Relaxed structures: I41md TaAs(001) on P4/ncc Sr3SiO5(100)

6 cells of TaAs(001) on 1 of Sr3SiO5(100), with [010] along [010]; the film is strained by +4.6% and +0.4% in the plane and −1.8% along its normal. The learned potential PET-MAD placed the film on the substrate, for up to three pairs of terminations. DFT then relaxed up to 6 Å on each side of the interface, with the rest of the substrate held and the rest of the film rigid, and the same atoms of each slab alone.

The interface (24 As, 60 O, 12 Si, 36 Sr and 24 Ta atoms), relaxed in r2SCAN+rVV10:
156
Lattice="6.9025 0 0 0 10.7872 0 0 0 46.08" pbc="T T F"
Sr 1.379 2.728 6.996
Sr 2.301 7.944 7.758
O 2.42 0.86 7.871
O 2.122 4.748 8.034
O 4.374 6.329 7.975
O 4.688 10.012 8.095
O 0.049 2.483 8.745
Si 3.477 0.022 8.81
O 0.256 7.854 8.82
Si 3.386 5.408 8.87
Sr 6.663 5.446 9.006
Sr 0.043 10.716 8.963
O 2.541 9.627 9.504
O 4.21 4.302 9.713
O 2.734 6.494 9.925
O 4.049 0.985 9.996
Sr 4.805 8.144 9.955
Sr 2.24 2.716 10.163
Sr 5.567 2.67 10.88
Sr 1.348 8.122 11.059
O 0.727 4.368 11.194
O 6.169 9.777 11.199
O 5.871 6.356 11.447
O 1.052 0.953 11.469
Sr 3.483 5.466 12.218
Sr 3.472 0.047 12.279
O 3.437 2.964 12.323
Si 0.015 5.379 12.255
O 3.49 8.368 12.295
Si 6.893 10.784 12.261
O 5.826 0.995 12.978
O 1.076 6.388 12.978
O 6.178 4.399 13.33
O 0.725 9.792 13.33
Sr 1.28 2.697 13.533
Sr 5.623 8.09 13.533
Sr 4.731 2.697 14.425
Sr 2.172 8.09 14.425
O 2.726 0.995 14.629
O 4.176 6.388 14.629
O 2.375 4.399 14.98
O 4.527 9.792 14.98
Si 3.451 0 15.705
O 0 2.415 15.705
Sr 0 5.318 15.705
Si 3.451 5.394 15.705
O 0 7.809 15.705
Sr 0 10.712 15.705
O 4.527 4.399 16.43
O 2.375 9.792 16.43
O 4.176 0.995 16.781
O 2.726 6.388 16.781
Sr 2.172 2.697 16.985
Sr 4.731 8.09 16.985
Sr 5.623 2.697 17.876
Sr 1.28 8.09 17.876
O 0.725 4.399 18.08
O 6.178 9.792 18.08
O 1.076 0.995 18.431
O 5.826 6.388 18.431
Si 0 0 19.156
Sr 3.451 0.075 19.156
O 3.451 2.979 19.156
Si 0 5.394 19.156
Sr 3.451 5.469 19.156
O 3.451 8.372 19.156
O 5.826 0.995 19.881
O 1.076 6.388 19.881
O 6.178 4.399 20.232
O 0.725 9.792 20.232
Sr 1.28 2.697 20.436
Sr 5.623 8.09 20.436
Sr 4.731 2.697 21.328
Sr 2.172 8.09 21.328
O 2.726 0.995 21.531
O 4.176 6.388 21.531
O 2.375 4.399 21.883
O 4.527 9.792 21.883
Si 3.452 0.005 22.596
O 6.887 2.43 22.605
Sr 0.057 5.332 22.608
Si 3.446 5.396 22.603
O 0.025 7.804 22.566
Sr 6.881 10.703 22.628
O 2.346 9.84 23.326
O 4.549 4.483 23.389
O 4.186 0.999 23.658
O 2.678 6.373 23.66
Sr 4.786 8.02 23.825
Sr 2.066 2.635 23.958
Sr 5.638 2.694 24.774
Sr 1.316 8.111 24.776
O 6.188 9.637 25.001
O 0.733 4.479 25.064
O 0.871 0.899 25.334
O 6.278 6.724 25.484
O 3.494 8.401 25.836
Sr 3.203 0.137 25.917
O 3.423 2.849 25.948
Sr 3.207 5.205 25.951
Si 6.68 10.756 26.067
Si 6.822 5.352 26.17
O 5.452 0.83 26.639
O 5.542 4.582 26.752
Sr 5.322 8.13 27.213
O 0.35 9.79 27.329
O 0.995 5.786 27.389
Sr 4.755 2.709 27.937
As 2.736 8.18 28.733
As 2.053 1.058 28.953
Ta 0.71 9.675 29.289
Ta 1.229 6.106 29.366
As 5.33 0.163 30.021
As 3.166 4.387 30.135
As 6.625 4.302 30.401
As 6.354 7.638 30.404
Ta 0.22 1.782 30.705
Ta 3.514 6.839 30.758
Ta 3.126 9.796 30.813
Ta 3.346 1.98 30.91
Ta 1.563 4.255 32.317
Ta 4.885 4.261 32.37
Ta 1.441 7.848 32.357
Ta 5.024 0.632 32.636
Ta 1.567 0.625 32.694
Ta 5.043 7.886 32.686
As 6.701 2.479 33.409
As 6.729 5.993 33.388
As 3.243 6.086 33.4
As 3.276 2.471 33.498
As 3.286 9.61 33.493
As 6.75 9.64 33.465
Ta 3.272 0.657 35.354
Ta 6.723 0.657 35.354
Ta 3.272 4.253 35.354
Ta 6.723 4.253 35.354
Ta 3.272 7.849 35.354
Ta 6.723 7.849 35.354
As 1.547 2.454 36.317
As 4.999 2.454 36.317
As 1.547 6.05 36.317
As 4.999 6.05 36.317
As 1.547 9.645 36.317
As 4.999 9.645 36.317
Ta 3.275 2.445 38.324
Ta 6.726 2.445 38.324
Ta 3.275 6.041 38.324
Ta 6.726 6.041 38.324
Ta 3.275 9.637 38.324
Ta 6.726 9.637 38.324
As 1.547 0.647 39.238
As 4.998 0.647 39.238
As 1.547 4.243 39.238
As 4.998 4.243 39.238
As 1.547 7.838 39.238
As 4.998 7.838 39.238

The strained slab of I41md TaAs(001) alone (24 As and 24 Ta atoms), relaxed in r2SCAN+rVV10:
48
Lattice="6.9025 0 0 0 10.7872 0 0 0 22.4" pbc="T T F"
As 1.746 0.678 6.437
As 5.198 0.678 6.437
As 1.746 4.274 6.438
As 5.197 4.274 6.437
As 1.746 7.87 6.437
As 5.197 7.87 6.437
Ta 0.021 2.476 7.474
Ta 3.473 2.475 7.474
Ta 0.021 6.072 7.474
Ta 3.472 6.072 7.474
Ta 0.021 9.667 7.474
Ta 3.472 9.667 7.474
Ta 1.745 0.682 9.22
Ta 5.196 0.682 9.221
Ta 1.745 4.278 9.221
Ta 5.196 4.277 9.221
Ta 1.745 7.873 9.22
Ta 5.196 7.873 9.221
As 0.019 2.479 10.142
As 3.47 2.479 10.142
As 0.02 6.075 10.142
As 3.471 6.075 10.142
As 0.019 9.671 10.141
As 3.471 9.671 10.142
Ta 0.02 0.682 12.003
Ta 3.471 0.682 12.003
Ta 0.02 4.278 12.003
Ta 3.471 4.278 12.003
Ta 0.02 7.873 12.003
Ta 3.471 7.873 12.003
As 1.746 2.478 12.967
As 5.198 2.478 12.967
As 1.746 6.074 12.967
As 5.198 6.074 12.967
As 1.746 9.67 12.967
As 5.198 9.67 12.967
Ta 0.023 2.47 14.973
Ta 3.474 2.47 14.973
Ta 0.023 6.066 14.973
Ta 3.474 6.066 14.973
Ta 0.023 9.661 14.973
Ta 3.474 9.661 14.973
As 1.746 0.672 15.887
As 5.197 0.672 15.887
As 1.746 4.267 15.887
As 5.197 4.267 15.887
As 1.746 7.863 15.887
As 5.197 7.863 15.887

The interface (24 As, 60 O, 12 Si, 36 Sr and 24 Ta atoms), relaxed in r2SCAN+rVV10:
156
Lattice="6.9025 0 0 0 10.7872 0 0 0 46.08" pbc="T T F"
Sr 1.399 2.707 6.74
Sr 5.506 8.101 6.744
O 2.458 0.873 7.637
O 4.458 6.255 7.639
O 2.205 4.609 7.82
O 4.707 10.009 7.821
O 0.094 2.494 8.517
O 6.808 7.885 8.52
Si 3.485 0.018 8.584
Si 3.422 5.409 8.584
Sr 6.742 5.369 8.83
Sr 0.162 10.765 8.829
O 4.326 4.336 9.429
O 2.573 9.728 9.416
O 4.144 1.005 9.71
O 2.759 6.401 9.703
Sr 2.308 2.75 9.891
Sr 4.598 8.144 9.892
Sr 5.596 2.673 10.653
Sr 1.31 8.068 10.651
O 0.75 4.361 10.981
O 6.154 9.755 10.98
O 1.023 0.96 11.212
O 5.879 6.353 11.213
Sr 3.433 0.053 12
Si 0.019 5.38 12.029
Sr 3.47 5.446 11.996
Si 6.884 10.774 12.029
O 3.442 2.951 12.074
O 3.46 8.347 12.073
O 5.826 0.995 12.742
O 1.076 6.388 12.742
O 6.178 4.399 13.093
O 0.725 9.792 13.093
Sr 1.28 2.697 13.297
Sr 5.623 8.09 13.297
Sr 4.731 2.697 14.189
Sr 2.172 8.09 14.189
O 2.726 0.995 14.392
O 4.176 6.388 14.392
O 2.375 4.399 14.744
O 4.527 9.792 14.744
Si 3.451 0 15.469
O 0 2.415 15.469
Sr 0 5.318 15.469
Si 3.451 5.394 15.469
O 0 7.809 15.469
Sr 0 10.712 15.469
O 4.527 4.399 16.193
O 2.375 9.792 16.193
O 4.176 0.995 16.545
O 2.726 6.388 16.545
Sr 2.172 2.697 16.748
Sr 4.731 8.09 16.748
Sr 5.623 2.697 17.64
Sr 1.28 8.09 17.64
O 0.725 4.399 17.844
O 6.178 9.792 17.844
O 1.076 0.995 18.195
O 5.826 6.388 18.195
Si 0 0 18.92
Sr 3.451 0.075 18.92
O 3.451 2.979 18.92
Si 0 5.394 18.92
Sr 3.451 5.469 18.92
O 3.451 8.372 18.92
O 5.826 0.995 19.644
O 1.076 6.388 19.644
O 6.178 4.399 19.996
O 0.725 9.792 19.996
Sr 1.28 2.697 20.199
Sr 5.623 8.09 20.199
Sr 4.731 2.697 21.091
Sr 2.172 8.09 21.091
O 2.726 0.995 21.295
O 4.176 6.388 21.295
O 2.375 4.399 21.646
O 4.527 9.792 21.646
O 6.881 2.353 22.326
Sr 0.013 10.719 22.264
Si 3.453 5.394 22.363
Sr 6.779 5.373 22.374
O 6.84 7.947 22.357
Si 3.435 10.762 22.359
O 2.304 9.809 23.041
O 4.473 4.355 23.122
O 2.79 6.432 23.44
O 4.191 0.866 23.509
Sr 2.078 2.69 23.689
Sr 4.728 8.244 23.987
Sr 1.194 7.999 24.39
O 0.617 4.36 24.539
Sr 5.699 2.609 24.562
O 5.868 6.371 24.862
O 0.765 0.921 25.125
Sr 3.518 5.344 25.615
Si 6.868 5.35 25.671
Sr 3.2 0.296 25.77
O 3.453 2.893 25.811
O 3.143 8.68 25.818
O 6.704 9.346 25.907
Si 6.851 0.116 26.276
O 1.19 6.217 26.292
O 5.494 0.897 26.663
O 5.953 4.456 26.683
Sr 1.606 8.191 27.462
O 0.975 0.11 27.705
Sr 4.661 2.88 27.801
As 2.876 5.62 28.904
Ta 1.027 0.212 29.614
Ta 1.053 3.897 29.994
As 0.129 8.48 30.136
Ta 4.582 7.315 30.227
As 3.13 9.5 30.427
As 2.735 1.814 30.578
As 6.177 2.071 30.569
As 6.072 5.369 30.821
Ta 5.593 10.35 31.036
Ta 3.311 4.283 31.142
Ta 2.152 6.984 31.089
Ta 0.969 1.899 32.586
Ta 0.943 9.2 32.642
Ta 4.417 1.863 32.659
Ta 0.92 5.261 32.796
Ta 4.277 8.87 32.825
Ta 4.518 5.649 32.971
As 2.669 0.09 33.646
As 6.098 0.053 33.648
As 6.107 3.59 33.703
As 2.748 3.662 33.708
As 2.514 7.225 33.719
As 6.247 7.35 33.709
Ta 2.665 1.865 35.592
Ta 6.116 1.865 35.592
Ta 2.665 5.461 35.592
Ta 6.116 5.461 35.592
Ta 2.665 9.056 35.592
Ta 6.116 9.056 35.592
As 0.94 0.066 36.556
As 4.392 0.066 36.556
As 0.94 3.661 36.556
As 4.392 3.661 36.556
As 0.94 7.257 36.556
As 4.392 7.257 36.556
Ta 2.668 0.057 38.562
Ta 6.119 0.057 38.562
Ta 2.668 3.653 38.562
Ta 6.119 3.653 38.562
Ta 2.668 7.249 38.562
Ta 6.119 7.249 38.562
As 0.94 1.855 39.476
As 4.391 1.855 39.476
As 0.94 5.45 39.476
As 4.391 5.45 39.476
As 0.94 9.046 39.476
As 4.391 9.046 39.476

The slab of P4/ncc Sr3SiO5(100) alone (60 O, 12 Si and 36 Sr atoms), relaxed in r2SCAN+rVV10:
108
Lattice="6.9025 0 0 0 10.7872 0 0 0 34.56" pbc="T T F"
Sr 1.399 2.707 6.826
Sr 5.506 8.101 6.83
O 2.458 0.873 7.723
O 4.458 6.255 7.725
O 2.205 4.609 7.906
O 4.707 10.009 7.907
O 0.094 2.494 8.603
O 6.808 7.885 8.606
Si 3.485 0.018 8.669
Si 3.422 5.409 8.67
Sr 6.742 5.369 8.916
Sr 0.162 10.765 8.915
O 4.326 4.336 9.515
O 2.573 9.728 9.502
O 4.144 1.005 9.796
O 2.759 6.401 9.789
Sr 2.308 2.75 9.977
Sr 4.598 8.144 9.978
Sr 5.596 2.673 10.739
Sr 1.31 8.068 10.737
O 0.75 4.361 11.067
O 6.154 9.755 11.066
O 1.023 0.96 11.298
O 5.879 6.353 11.299
Sr 3.433 0.053 12.086
Si 0.019 5.38 12.115
Sr 3.47 5.446 12.082
Si 6.884 10.774 12.115
O 3.442 2.951 12.16
O 3.46 8.347 12.159
O 5.826 0.995 12.828
O 1.076 6.388 12.828
O 6.178 4.399 13.179
O 0.725 9.792 13.179
Sr 1.28 2.697 13.383
Sr 5.623 8.09 13.383
Sr 4.731 2.697 14.275
Sr 2.172 8.09 14.275
O 2.726 0.995 14.478
O 4.176 6.388 14.478
O 2.375 4.399 14.83
O 4.527 9.792 14.83
Si 3.451 0 15.554
O 0 2.415 15.554
Sr 0 5.318 15.554
Si 3.451 5.394 15.554
O 0 7.809 15.554
Sr 0 10.712 15.554
O 4.527 4.399 16.279
O 2.375 9.792 16.279
O 4.176 0.995 16.631
O 2.726 6.388 16.631
Sr 2.172 2.697 16.834
Sr 4.731 8.09 16.834
Sr 5.623 2.697 17.726
Sr 1.28 8.09 17.726
O 0.725 4.399 17.93
O 6.178 9.792 17.93
O 1.076 0.995 18.281
O 5.826 6.388 18.281
Si 0 0 19.006
Sr 3.451 0.075 19.006
O 3.451 2.979 19.006
Si 0 5.394 19.006
Sr 3.451 5.469 19.006
O 3.451 8.372 19.006
O 5.826 0.995 19.73
O 1.076 6.388 19.73
O 6.178 4.399 20.082
O 0.725 9.792 20.082
Sr 1.28 2.697 20.285
Sr 5.623 8.09 20.285
Sr 4.731 2.697 21.177
Sr 2.172 8.09 21.177
O 2.726 0.995 21.381
O 4.176 6.388 21.381
O 2.375 4.399 21.732
O 4.527 9.792 21.732
Si 3.47 0.014 22.443
O 6.899 2.453 22.417
Si 3.432 5.408 22.443
O 0.003 7.845 22.417
Sr 6.887 5.338 22.479
Sr 0.015 10.733 22.481
O 4.473 4.442 23.269
O 2.429 9.836 23.269
O 4.207 1.03 23.492
O 2.696 6.423 23.492
Sr 2.141 2.72 23.819
Sr 4.76 8.113 23.818
Sr 5.76 2.646 24.573
Sr 1.14 8.038 24.572
O 0.693 4.382 24.804
O 6.207 9.773 24.804
O 0.856 1.066 25.061
O 6.042 6.462 25.066
Sr 3.297 0.027 25.633
Sr 3.603 5.422 25.634
O 3.55 2.884 25.943
Si 0.03 5.381 25.915
O 3.35 8.278 25.942
Si 6.868 10.774 25.914
O 5.646 0.765 26.698
O 1.253 6.158 26.7
O 5.886 4.558 26.875
O 1.013 9.95 26.874
Sr 4.848 2.691 27.711
Sr 2.054 8.084 27.71

The interface (24 As, 60 O, 12 Si, 36 Sr and 24 Ta atoms), relaxed in r2SCAN+rVV10:
156
Lattice="6.9025 0 0 0 10.7872 0 0 0 44.8" pbc="T T F"
Sr 4.729 2.333 6.719
Sr 2.176 7.723 6.719
O 2.032 5.177 7.076
O 4.874 10.574 7.079
O 2.456 0.977 7.159
O 4.451 6.366 7.157
Si 3.523 0.036 7.954
O 6.629 2.451 7.968
Si 3.382 5.429 7.954
Sr 6.69 5.361 8.047
O 0.276 7.843 7.967
Sr 0.217 10.761 8.047
O 4.118 4.04 8.402
O 2.786 9.432 8.398
Sr 2.041 2.693 9.091
Sr 4.866 8.086 9.086
O 3.978 0.961 9.231
O 2.927 6.358 9.228
Sr 5.478 2.701 10.139
Sr 1.428 8.096 10.138
O 0.696 4.364 10.3
O 6.21 9.758 10.298
O 1.068 0.925 10.581
O 5.834 6.317 10.579
O 3.414 3.016 11.438
Si 0.01 5.377 11.372
O 3.488 8.409 11.439
Si 6.894 10.771 11.373
Sr 3.45 0.064 11.454
Sr 3.454 5.458 11.452
O 5.826 0.995 12.105
O 1.076 6.388 12.105
O 6.178 4.399 12.457
O 0.725 9.792 12.457
Sr 1.28 2.697 12.66
Sr 5.623 8.09 12.66
Sr 4.731 2.697 13.552
Sr 2.172 8.09 13.552
O 2.726 0.995 13.755
O 4.176 6.388 13.755
O 2.375 4.399 14.107
O 4.527 9.792 14.107
Si 3.451 0 14.832
O 0 2.415 14.832
Sr 0 5.318 14.832
Si 3.451 5.394 14.832
O 0 7.809 14.832
Sr 0 10.712 14.832
O 4.527 4.399 15.556
O 2.375 9.792 15.556
O 4.176 0.995 15.908
O 2.726 6.388 15.908
Sr 2.172 2.697 16.111
Sr 4.731 8.09 16.111
Sr 5.623 2.697 17.003
Sr 1.28 8.09 17.003
O 0.725 4.399 17.207
O 6.178 9.792 17.207
O 1.076 0.995 17.558
O 5.826 6.388 17.558
Si 0 0 18.283
Sr 3.451 0.075 18.283
O 3.451 2.979 18.283
Si 0 5.394 18.283
Sr 3.451 5.469 18.283
O 3.451 8.372 18.283
O 5.826 0.995 19.008
O 1.076 6.388 19.008
O 6.178 4.399 19.359
O 0.725 9.792 19.359
Sr 1.28 2.697 19.562
Sr 5.623 8.09 19.562
Sr 4.731 2.697 20.454
Sr 2.172 8.09 20.454
O 2.726 0.995 20.658
O 4.176 6.388 20.658
O 2.375 4.399 21.009
O 4.527 9.792 21.009
Si 3.457 5.397 21.737
O 6.896 7.904 21.714
Sr 6.888 10.63 21.685
Si 3.416 10.762 21.724
O 0.013 2.304 21.776
Sr 0.031 5.4 21.819
O 2.287 9.786 22.359
O 4.561 4.433 22.484
O 4.116 0.96 22.798
O 2.738 6.393 22.809
Sr 4.799 8.148 22.938
Sr 2.163 2.561 22.981
Sr 5.646 2.42 23.906
Sr 1.484 8.238 24.167
O 0.49 4.139 24.257
O 6.262 6.569 24.329
O 6.171 10.502 24.392
O 3.662 8.658 24.945
O 3.498 2.928 24.969
Sr 3.867 5.216 24.979
Si 0.31 5.507 25.142
O 1.528 0.683 25.245
Sr 3.826 0.191 25.559
O 1.73 6.082 25.589
Si 0.128 0.044 25.744
Sr 1.546 2.983 26.328
Sr 5.171 7.753 26.364
O 6.338 5.156 26.498
O 6.312 1.328 26.577
O 0.095 9.474 26.677
Ta 6.228 5.409 28.508
Ta 6.277 1.725 28.621
Ta 3.028 5.41 28.796
Ta 6.395 9.154 28.802
Ta 2.97 9.006 28.925
Ta 2.975 1.954 29.013
As 1.154 7.172 29.316
As 1.092 3.674 29.393
As 1.24 0.109 29.468
As 4.77 3.635 29.534
As 4.74 7.248 29.492
As 4.664 0.043 29.572
Ta 2.962 7.183 31.411
Ta 2.962 0.011 31.499
Ta 6.423 0.004 31.505
Ta 2.948 3.586 31.454
Ta 6.424 3.607 31.51
Ta 6.437 7.214 31.466
As 1.234 1.814 32.418
As 4.691 1.817 32.43
As 1.242 5.411 32.388
As 4.697 5.414 32.403
As 1.251 8.99 32.402
As 4.7 8.987 32.418
Ta 1.242 0.013 34.32
Ta 4.694 0.013 34.32
Ta 1.242 3.608 34.32
Ta 4.694 3.608 34.32
Ta 1.242 7.204 34.32
Ta 4.694 7.204 34.32
As 2.969 1.809 35.283
As 6.42 1.809 35.283
As 2.969 5.405 35.283
As 6.42 5.405 35.283
As 2.969 9.001 35.283
As 6.42 9.001 35.283
Ta 1.245 1.801 37.29
Ta 4.697 1.801 37.29
Ta 1.245 5.396 37.29
Ta 4.697 5.396 37.29
Ta 1.245 8.992 37.29
Ta 4.697 8.992 37.29
As 2.968 0.002 38.204
As 6.42 0.002 38.204
As 2.968 3.598 38.204
As 6.42 3.598 38.204
As 2.968 7.194 38.204
As 6.42 7.194 38.204
